Relaxed structures: Pmn21 Cu2MgSiSe4(010) on F-43m ZnS(111)A

2 cells of Cu2MgSiSe4(010) on 8 of ZnS(111)A, with [100] along [10-1]; the film is strained by +1.3% and −4.1% in the plane and +1.7% along its normal. The learned potential PET-MAD placed the film on the substrate, for up to three pairs of terminations. DFT then relaxed up to 6 Å on each side of the interface, with the rest of the substrate held and the rest of the film rigid, and the same atoms of each slab alone.

The interface (32 Cu, 16 Mg, 64 S, 64 Se, 16 Si and 64 Zn atoms), relaxed in r2SCAN+rVV10:
256
Lattice="7.595 0 0 0 13.1549 0 0 0 64" pbc="T T F"
Zn 7.593 6.574 6.728
Zn 3.796 13.151 6.728
S 1.969 1.057 7.545
S 5.622 1.058 7.538
S 3.798 4.388 7.461
S 1.825 7.635 7.538
S 5.766 7.635 7.545
S 0.001 10.965 7.461
S 0.003 4.468 7.558
S 3.8 11.045 7.558
Zn 7.593 2.191 8.129
Zn 3.795 8.769 8.129
Zn 3.796 2.352 8.441
Zn 2.04 5.409 8.443
Zn 5.559 5.405 8.446
Zn 7.594 8.93 8.441
Zn 1.762 11.983 8.446
Zn 5.838 11.986 8.443
S 0 2.194 10.536
S 3.797 8.771 10.536
S 3.797 2.2 10.739
S 1.905 5.481 10.741
S 5.691 5.479 10.745
S 0 8.778 10.739
S 1.894 12.057 10.745
S 5.703 12.059 10.741
Zn 0.001 0.033 11.455
Zn 3.798 0.003 11.461
Zn 1.873 3.276 11.453
Zn 5.722 3.274 11.454
Zn 0 6.58 11.461
Zn 3.798 6.611 11.455
Zn 1.924 9.851 11.454
Zn 5.671 9.853 11.453
S 0 0 13.78
S 3.798 0 13.78
S 1.899 3.289 13.78
S 5.696 3.289 13.78
S 0 6.577 13.78
S 3.798 6.577 13.78
S 1.899 9.866 13.78
S 5.696 9.866 13.78
Zn 1.899 1.096 14.556
Zn 5.696 1.096 14.556
Zn 0 4.385 14.556
Zn 3.798 4.385 14.556
Zn 1.899 7.674 14.556
Zn 5.696 7.674 14.556
Zn 0 10.962 14.556
Zn 3.798 10.962 14.556
S 1.899 1.096 16.881
S 5.696 1.096 16.881
S 0 4.385 16.881
S 3.798 4.385 16.881
S 1.899 7.674 16.881
S 5.696 7.674 16.881
S 0 10.962 16.881
S 3.798 10.962 16.881
Zn 0 2.192 17.656
Zn 3.798 2.192 17.656
Zn 1.899 5.481 17.656
Zn 5.696 5.481 17.656
Zn 0 8.77 17.656
Zn 3.798 8.77 17.656
Zn 1.899 12.059 17.656
Zn 5.696 12.059 17.656
S 0 2.192 19.982
S 3.798 2.192 19.982
S 1.899 5.481 19.982
S 5.696 5.481 19.982
S 0 8.77 19.982
S 3.798 8.77 19.982
S 1.899 12.059 19.982
S 5.696 12.059 19.982
Zn 0 0 20.757
Zn 3.798 0 20.757
Zn 1.899 3.289 20.757
Zn 5.696 3.289 20.757
Zn 0 6.577 20.757
Zn 3.798 6.577 20.757
Zn 1.899 9.866 20.757
Zn 5.696 9.866 20.757
S 0 0 23.082
S 3.798 0 23.082
S 1.899 3.289 23.082
S 5.696 3.289 23.082
S 0 6.577 23.082
S 3.798 6.577 23.082
S 1.899 9.866 23.082
S 5.696 9.866 23.082
Zn 1.899 1.096 23.858
Zn 5.696 1.096 23.858
Zn 0 4.385 23.858
Zn 3.798 4.385 23.858
Zn 1.899 7.674 23.858
Zn 5.696 7.674 23.858
Zn 0 10.962 23.858
Zn 3.798 10.962 23.858
S 1.904 7.657 26.148
S 5.691 7.658 26.148
S 1.877 1.077 26.15
S 5.717 1.077 26.15
S 0 4.438 26.227
S 3.797 4.419 26.208
S 0 10.984 26.212
S 3.797 11.037 26.221
Zn 3.797 2.18 26.787
Zn 0 8.759 26.843
Zn 0 2.222 26.926
Zn 3.797 8.813 26.865
Zn 1.92 5.513 27.052
Zn 5.674 5.514 27.052
Zn 1.864 12.088 27.064
Zn 5.73 12.088 27.063
S 3.799 2.092 29.071
S 3.799 8.484 29.082
S 0.001 8.68 29.149
S 0 1.917 29.167
S 2.006 5.404 29.484
S 5.592 5.405 29.484
S 1.785 11.979 29.492
S 5.815 11.979 29.491
Zn 0.001 6.428 29.593
Zn 3.8 13.004 29.577
Zn 1.807 3.137 29.713
Zn 5.789 3.137 29.713
Zn 2.039 9.715 29.714
Zn 5.558 9.715 29.713
Cu 1.915 6.212 31.653
Cu 5.674 6.213 31.653
Cu 1.899 12.806 31.67
Cu 5.681 12.806 31.668
Se 1.962 2.066 32.038
Se 5.632 2.066 32.038
Se 1.96 8.639 32.042
Se 5.636 8.64 32.041
Se 3.795 5.212 32.844
Se 3.792 11.78 32.839
Si 3.797 2.929 33.072
Se 7.591 5.568 33.144
Si 3.798 9.491 33.074
Se 7.589 12.156 33.149
Mg 0 3.018 33.363
Mg 0.001 9.612 33.356
Se 3.799 2.237 35.242
Mg 3.795 6.233 35.176
Se 3.799 8.812 35.246
Mg 3.795 12.815 35.173
Si 7.591 6.235 35.363
Si 7.591 12.812 35.365
Se 0 1.934 35.63
Se 0 8.512 35.62
Cu 1.931 3.06 36.459
Cu 5.665 3.063 36.46
Cu 1.929 9.636 36.458
Cu 5.669 9.639 36.46
Se 1.789 12.002 36.55
Se 1.787 5.425 36.551
Se 5.801 5.429 36.556
Se 5.8 12.006 36.555
Se 2.014 2.114 38.681
Se 5.602 2.122 38.685
Se 2.014 8.691 38.681
Se 5.602 8.699 38.685
Cu 1.846 6.296 38.83
Cu 5.724 6.314 38.836
Cu 1.846 12.874 38.83
Cu 5.724 12.892 38.836
Se 3.787 5.227 39.749
Se 3.787 11.804 39.749
Si 3.806 2.932 39.841
Si 3.806 9.509 39.841
Mg 0.016 2.927 40.052
Se 7.583 5.503 40.123
Mg 0.016 9.505 40.052
Se 7.583 12.081 40.123
Se 3.789 2.216 42.017
Se 3.789 8.793 42.017
Mg 3.813 6.217 42.093
Mg 3.813 12.795 42.093
Si 0.007 6.219 42.297
Si 0.007 12.797 42.297
Se 7.587 1.936 42.395
Se 7.587 8.513 42.395
Cu 1.931 3.022 43.306
Cu 5.645 3.015 43.307
Cu 1.931 9.599 43.306
Cu 5.645 9.593 43.307
Se 1.802 5.405 43.453
Se 5.812 5.407 43.462
Se 1.802 11.982 43.453
Se 5.812 11.984 43.462
Se 2.014 2.114 45.559
Se 5.602 2.122 45.564
Se 2.014 8.691 45.559
Se 5.602 8.699 45.564
Cu 1.846 6.296 45.708
Cu 5.724 6.314 45.715
Cu 1.846 12.874 45.708
Cu 5.724 12.892 45.715
Se 3.787 5.227 46.628
Se 3.787 11.804 46.628
Si 3.806 2.932 46.719
Si 3.806 9.509 46.719
Mg 0.016 2.927 46.931
Mg 0.016 9.505 46.931
Se 7.583 5.503 47.001
Se 7.583 12.081 47.001
Se 3.789 2.216 48.895
Se 3.789 8.793 48.895
Mg 3.813 6.217 48.971
Mg 3.813 12.795 48.971
Si 0.007 6.219 49.176
Si 0.007 12.797 49.176
Se 7.587 1.936 49.273
Se 7.587 8.513 49.273
Cu 1.931 3.022 50.184
Cu 5.645 3.015 50.186
Cu 1.931 9.599 50.184
Cu 5.645 9.593 50.186
Se 1.802 5.405 50.332
Se 5.812 5.407 50.341
Se 1.802 11.982 50.332
Se 5.812 11.984 50.341
Se 2.014 2.114 52.438
Se 5.602 2.122 52.442
Se 2.014 8.691 52.438
Se 5.602 8.699 52.442
Cu 1.846 6.296 52.587
Cu 5.724 6.314 52.593
Cu 1.846 12.874 52.587
Cu 5.724 12.892 52.593
Se 3.79 5.226 53.464
Se 3.79 11.804 53.464
Si 3.805 2.939 53.556
Si 3.805 9.517 53.556
Mg 0.014 2.939 53.867
Se 7.586 5.535 53.903
Mg 0.014 9.516 53.867
Se 7.586 12.113 53.903
Se 3.796 2.184 55.709
Se 3.796 8.762 55.709
Mg 3.803 6.127 55.845
Mg 3.803 12.705 55.845
Si 0.002 6.247 56.104
Si 0.002 12.825 56.104
Se 7.592 1.992 56.279
Se 7.592 8.57 56.279
Cu 1.916 3.366 56.437
Cu 5.671 3.369 56.441
Cu 1.916 9.943 56.437
Cu 5.671 9.947 56.441
Se 1.794 5.509 57.29
Se 5.806 5.51 57.296
Se 1.794 12.086 57.29
Se 5.806 12.087 57.296

The strained slab of Pmn21 Cu2MgSiSe4(010) alone (32 Cu, 16 Mg, 64 Se and 16 Si atoms), relaxed in r2SCAN+rVV10:
128
Lattice="7.595 0 0 0 13.1549 0 0 0 40.32" pbc="T T F"
Se 1.987 2.185 7.379
Se 5.608 2.186 7.379
Se 1.987 8.762 7.379
Se 5.607 8.763 7.379
Cu 1.875 0.025 8.212
Cu 5.709 0.025 8.213
Cu 1.875 6.602 8.213
Cu 5.71 6.603 8.212
Se 3.793 5.252 8.346
Se 3.793 11.829 8.347
Si 3.797 2.922 8.545
Si 3.797 9.499 8.546
Mg 0 2.816 8.849
Mg 0 9.393 8.849
Se 7.59 5.445 8.986
Se 7.59 12.022 8.986
Se 3.798 2.244 10.75
Mg 3.796 6.224 10.754
Se 3.798 8.82 10.751
Mg 3.795 12.802 10.754
Se 7.594 1.923 11.227
Si 7.591 6.207 11.15
Se 7.594 8.5 11.228
Si 7.59 12.784 11.15
Cu 1.959 3.016 12.08
Cu 5.636 3.019 12.081
Cu 1.959 9.593 12.08
Cu 5.636 9.597 12.081
Se 1.833 5.401 12.236
Se 5.755 5.404 12.241
Se 1.832 11.978 12.236
Se 5.755 11.982 12.241
Se 2.012 2.112 14.331
Se 5.601 2.12 14.335
Se 2.012 8.69 14.331
Se 5.601 8.697 14.335
Cu 1.844 6.295 14.48
Cu 5.723 6.313 14.486
Cu 1.844 12.872 14.48
Cu 5.723 12.89 14.486
Se 3.785 5.225 15.399
Se 3.785 11.802 15.399
Si 3.804 2.93 15.491
Si 3.804 9.507 15.491
Mg 0.014 2.925 15.702
Mg 0.014 9.503 15.702
Se 7.582 5.501 15.773
Se 7.582 12.079 15.773
Se 3.787 2.214 17.667
Mg 3.811 6.215 17.742
Se 3.787 8.791 17.667
Mg 3.811 12.793 17.742
Si 0.005 6.217 17.947
Si 0.005 12.795 17.947
Se 7.585 1.934 18.044
Se 7.585 8.511 18.044
Cu 1.929 3.02 18.956
Cu 5.644 3.013 18.957
Cu 1.929 9.597 18.956
Cu 5.644 9.591 18.957
Se 1.8 5.403 19.103
Se 5.81 5.405 19.112
Se 1.8 11.98 19.103
Se 5.81 11.982 19.112
Se 2.012 2.112 21.209
Se 5.601 2.12 21.214
Se 2.012 8.69 21.209
Se 5.601 8.697 21.214
Cu 1.844 6.295 21.358
Cu 5.723 6.313 21.365
Cu 1.844 12.872 21.358
Cu 5.723 12.89 21.365
Se 3.785 5.225 22.278
Se 3.785 11.802 22.278
Si 3.804 2.93 22.37
Si 3.804 9.507 22.37
Mg 0.014 2.925 22.581
Mg 0.014 9.503 22.581
Se 7.582 5.501 22.651
Se 7.582 12.079 22.651
Se 3.787 2.214 24.545
Se 3.787 8.791 24.545
Mg 3.811 6.215 24.621
Mg 3.811 12.793 24.621
Si 0.005 6.217 24.826
Si 0.005 12.795 24.826
Se 7.585 1.934 24.923
Se 7.585 8.511 24.923
Cu 1.929 3.02 25.834
Cu 5.644 3.013 25.836
Cu 1.929 9.597 25.834
Cu 5.644 9.591 25.836
Se 1.8 5.403 25.982
Se 5.81 5.405 25.991
Se 1.8 11.98 25.982
Se 5.81 11.982 25.991
Se 2.012 2.112 28.088
Se 5.601 2.12 28.092
Se 2.012 8.69 28.088
Se 5.601 8.697 28.092
Cu 1.844 6.295 28.237
Cu 5.723 6.313 28.244
Cu 1.844 12.872 28.237
Cu 5.723 12.89 28.244
Se 3.788 5.224 29.114
Se 3.788 11.802 29.114
Si 3.804 2.937 29.206
Si 3.804 9.515 29.206
Mg 0.012 2.937 29.517
Mg 0.012 9.514 29.517
Se 7.584 5.534 29.553
Se 7.584 12.111 29.553
Se 3.795 2.182 31.359
Se 3.795 8.76 31.359
Mg 3.802 6.125 31.495
Mg 3.802 12.703 31.495
Si 0 6.245 31.754
Si 0 12.823 31.754
Se 7.59 1.991 31.929
Se 7.59 8.568 31.929
Cu 1.914 3.364 32.087
Cu 5.67 3.367 32.091
Cu 1.914 9.941 32.087
Cu 5.67 9.945 32.091
Se 1.792 5.507 32.94
Se 5.805 5.508 32.946
Se 1.792 12.084 32.94
Se 5.805 12.085 32.946

The interface (32 Cu, 16 Mg, 64 S, 64 Se, 16 Si and 64 Zn atoms), relaxed in r2SCAN+rVV10:
256
Lattice="7.595 0 0 0 13.1549 0 0 0 64" pbc="T T F"
S 1.9 1.062 6.58
S 3.834 4.409 6.581
S 7.563 4.409 6.582
S 5.697 7.64 6.58
S 0.036 10.987 6.581
S 3.766 10.986 6.582
Zn 0.385 2.419 7.514
Zn 3.415 2.419 7.512
Zn 1.9 5.043 7.512
Zn 5.698 5.488 7.455
Zn 4.182 8.997 7.514
Zn 7.212 8.996 7.512
Zn 5.697 11.621 7.512
Zn 1.901 12.065 7.455
S 3.81 2.186 9.776
S 7.578 2.185 9.778
S 1.898 5.5 9.777
S 5.697 5.483 9.8
S 0.013 8.763 9.776
S 3.781 8.762 9.778
S 1.899 12.06 9.8
S 5.695 12.078 9.777
Zn 1.896 3.291 10.568
Zn 5.694 3.311 10.556
Zn 3.815 6.568 10.557
Zn 7.577 6.57 10.556
Zn 1.896 9.888 10.556
Zn 5.694 9.868 10.568
Zn 0.018 13.145 10.557
Zn 3.779 13.148 10.556
S 0 0 12.885
S 3.798 0 12.885
S 1.899 3.289 12.885
S 5.696 3.289 12.885
S 0 6.577 12.885
S 3.798 6.577 12.885
S 1.899 9.866 12.885
S 5.696 9.866 12.885
Zn 1.899 1.096 13.66
Zn 5.696 1.096 13.66
Zn 0 4.385 13.66
Zn 3.798 4.385 13.66
Zn 1.899 7.674 13.66
Zn 5.696 7.674 13.66
Zn 0 10.962 13.66
Zn 3.798 10.962 13.66
S 1.899 1.096 15.986
S 5.696 1.096 15.986
S 0 4.385 15.986
S 3.798 4.385 15.986
S 1.899 7.674 15.986
S 5.696 7.674 15.986
S 0 10.962 15.986
S 3.798 10.962 15.986
Zn 0 2.192 16.761
Zn 3.798 2.192 16.761
Zn 1.899 5.481 16.761
Zn 5.696 5.481 16.761
Zn 0 8.77 16.761
Zn 3.798 8.77 16.761
Zn 1.899 12.059 16.761
Zn 5.696 12.059 16.761
S 0 2.192 19.086
S 3.798 2.192 19.086
S 1.899 5.481 19.086
S 5.696 5.481 19.086
S 0 8.77 19.086
S 3.798 8.77 19.086
S 1.899 12.059 19.086
S 5.696 12.059 19.086
Zn 0 0 19.862
Zn 3.798 0 19.862
Zn 1.899 3.289 19.862
Zn 5.696 3.289 19.862
Zn 0 6.577 19.862
Zn 3.798 6.577 19.862
Zn 1.899 9.866 19.862
Zn 5.696 9.866 19.862
S 0 0 22.187
S 3.798 0 22.187
S 1.899 3.289 22.187
S 5.696 3.289 22.187
S 0 6.577 22.187
S 3.798 6.577 22.187
S 1.899 9.866 22.187
S 5.696 9.866 22.187
Zn 1.899 1.096 22.962
Zn 5.696 1.096 22.962
Zn 0 4.385 22.962
Zn 3.798 4.385 22.962
Zn 1.899 7.674 22.962
Zn 5.696 7.674 22.962
Zn 0 10.962 22.962
Zn 3.798 10.962 22.962
S 7.564 4.372 25.247
S 0.033 10.95 25.247
S 1.917 1.084 25.32
S 5.723 1.157 25.288
S 3.787 4.353 25.288
S 1.875 7.734 25.288
S 5.681 7.662 25.32
S 3.811 10.93 25.288
Zn 1.872 5.503 25.894
Zn 5.725 12.081 25.895
Zn 0.044 2.229 26.123
Zn 5.677 5.45 26.067
Zn 7.554 8.806 26.124
Zn 1.92 12.027 26.066
Zn 3.804 2.172 26.161
Zn 3.793 8.749 26.161
S 1.791 5.515 28.161
S 5.809 12.092 28.162
S 5.691 5.39 28.407
S 1.909 11.968 28.406
S 3.84 2.122 28.519
S 0.173 2.316 28.48
S 3.759 8.699 28.519
S 7.426 8.893 28.481
Zn 0.064 0.081 28.675
Zn 7.537 6.659 28.678
Zn 3.713 6.454 29.136
Zn 3.887 13.031 29.138
Zn 5.766 3.189 29.303
Zn 1.834 9.768 29.304
Zn 2.147 3.501 29.462
Zn 5.454 10.077 29.462
S 3.342 4.995 30.868
S 4.252 11.566 30.867
Se 5.757 2.377 31.743
Se 1.837 8.953 31.742
Cu 5.531 0.007 31.847
Cu 2.048 6.581 31.845
Se 1.768 2.227 31.905
Se 5.829 8.8 31.905
Cu 1.958 0.02 32.696
Se 0.04 5.488 32.718
Cu 5.619 6.593 32.692
Se 7.541 12.064 32.719
Si 7.579 3.189 32.962
Mg 3.749 3.522 33.019
Si 0.017 9.766 32.962
Mg 3.848 10.095 33.019
Se 3.623 6.013 33.697
Se 3.956 12.588 33.695
Mg 0.012 6.628 35.15
Mg 7.587 0.051 35.151
Se 7.539 2.673 35.187
Se 0.064 9.25 35.186
Se 3.778 2.568 35.539
Se 3.823 9.146 35.54
Si 3.805 0.272 35.763
Si 3.787 6.85 35.765
Cu 1.843 3.577 36.534
Cu 5.694 3.594 36.549
Cu 5.762 10.15 36.532
Cu 1.909 10.175 36.551
Se 1.927 5.989 36.781
Se 5.658 5.993 36.752
Se 1.937 12.575 36.76
Se 5.667 12.563 36.772
Se 1.807 2.726 38.828
Se 5.814 2.719 38.824
Se 1.807 9.304 38.828
Se 5.814 9.296 38.824
Cu 1.929 0.342 38.979
Cu 5.646 0.324 38.972
Cu 1.929 6.919 38.979
Cu 5.646 6.901 38.972
Se 7.587 5.831 39.892
Se 7.587 12.409 39.892
Si 0.011 3.536 39.984
Si 0.011 10.114 39.984
Mg 3.816 3.532 40.195
Mg 3.816 10.109 40.195
Se 3.788 6.108 40.265
Se 3.788 12.685 40.265
Mg 0.018 0.244 42.235
Se 7.589 2.821 42.159
Mg 0.018 6.822 42.235
Se 7.589 9.398 42.159
Si 3.807 0.246 42.44
Si 3.807 6.824 42.44
Se 3.792 2.54 42.537
Se 3.792 9.118 42.537
Cu 1.85 3.62 43.45
Cu 5.731 3.626 43.449
Cu 1.85 10.197 43.45
Cu 5.731 10.204 43.449
Se 2.017 6.011 43.605
Se 5.602 6.01 43.596
Se 2.017 12.589 43.605
Se 5.602 12.587 43.596
Se 1.807 2.726 45.706
Se 5.814 2.719 45.702
Se 1.807 9.304 45.706
Se 5.814 9.296 45.702
Cu 1.929 0.342 45.858
Cu 5.646 0.324 45.851
Cu 1.929 6.919 45.858
Cu 5.646 6.901 45.851
Se 7.587 5.831 46.771
Se 7.587 12.409 46.771
Si 0.011 3.536 46.862
Si 0.011 10.114 46.862
Mg 3.816 3.532 47.073
Se 3.788 6.108 47.144
Mg 3.816 10.109 47.073
Se 3.788 12.685 47.144
Se 7.589 2.821 49.038
Se 7.589 9.398 49.038
Mg 0.018 0.244 49.114
Mg 0.018 6.822 49.114
Si 3.807 0.246 49.318
Si 3.807 6.824 49.318
Se 3.792 2.54 49.416
Se 3.792 9.118 49.416
Cu 1.85 3.62 50.328
Cu 5.731 3.626 50.327
Cu 1.85 10.197 50.328
Cu 5.731 10.204 50.327
Se 2.017 6.011 50.483
Se 5.602 6.01 50.474
Se 2.017 12.589 50.483
Se 5.602 12.587 50.474
Se 1.807 2.726 52.585
Se 5.814 2.719 52.581
Se 1.807 9.304 52.585
Se 5.814 9.296 52.581
Cu 1.929 0.342 52.736
Cu 5.646 0.324 52.73
Cu 1.929 6.919 52.736
Cu 5.646 6.901 52.73
Se 7.59 5.831 53.607
Se 7.59 12.408 53.607
Si 0.01 3.544 53.699
Si 0.01 10.121 53.699
Mg 3.814 3.543 54.009
Se 3.791 6.14 54.046
Mg 3.814 10.121 54.009
Se 3.791 12.718 54.046
Se 0.001 2.789 55.852
Se 0.001 9.366 55.852
Mg 0.008 0.155 55.988
Mg 0.008 6.732 55.988
Si 3.802 0.275 56.246
Si 3.802 6.852 56.246
Se 3.797 2.597 56.422
Se 3.797 9.175 56.422
Cu 1.876 3.974 56.584
Cu 5.716 3.97 56.579
Cu 5.716 10.548 56.579
Cu 1.876 10.551 56.584
Se 2.011 6.115 57.439
Se 5.594 6.113 57.432
Se 2.011 12.692 57.439
Se 5.594 12.691 57.432
